Relaxed crystal structures

NaCuHfS3 (Cmcm), relaxed in r2SCAN:
{"group": "Cmcm", "cell": {"a": 3.677, "b": 12.969, "c": 9.716}, "sites": [["Na", "4c", 0, 0.7495, 0.25], ["Cu", "4c", 0, 0.4677, 0.25], ["Hf", "4a", 0, 0, 0], ["S", "8f", 0, 0.3696, 0.0572], ["S", "4c", 0, 0.0758, 0.25]]}

Cs2CuNbS4 (Imm2), relaxed in r2SCAN:
{"group": "Imm2", "cell": {"a": 7.305, "b": 12.231, "c": 5.564}, "sites": [["Cs", "4d", 0, 0.33, 0], ["Nb", "2a", 0, 0, 0.2546], ["Cu", "2a", 0, 0, 0.7553], ["S", "4c", 0.2516, 0, 0.0115], ["S", "4d", 0, 0.1507, 0.5023]]}

CsCuHfS3 (Pnma), relaxed in r2SCAN:
{"group": "Pnma", "cell": {"a": 15.738, "b": 3.779, "c": 9.982}, "sites": [["Cs", "4c", 0.2348, 0.25, 0.0286], ["Cu", "4c", 0.4894, 0.25, 0.5935], ["Hf", "4c", 0.0124, 0.25, 0.3285], ["S", "4c", 0.0804, 0.25, 0.5696], ["S", "4c", 0.3868, 0.25, 0.7585], ["S", "4c", 0.4242, 0.25, 0.3766]]}

CsCuHfS3 (P21/m), relaxed in r2SCAN:
{"group": "P2_1/m", "cell": {"a": 9.037, "b": 3.779, "c": 9.98, "beta": 119.38}, "sites": [["Cs", "2e", 0.4699, 0.25, 0.2387], ["Cu", "2e", 0.0202, 0.75, 0.1022], ["Hf", "2e", 0.024, 0.25, 0.339], ["S", "2e", 0.1613, 0.25, 0.6408], ["S", "2e", 0.2249, 0.75, 0.3581], ["S", "2e", 0.1528, 0.75, 0.9447]]}
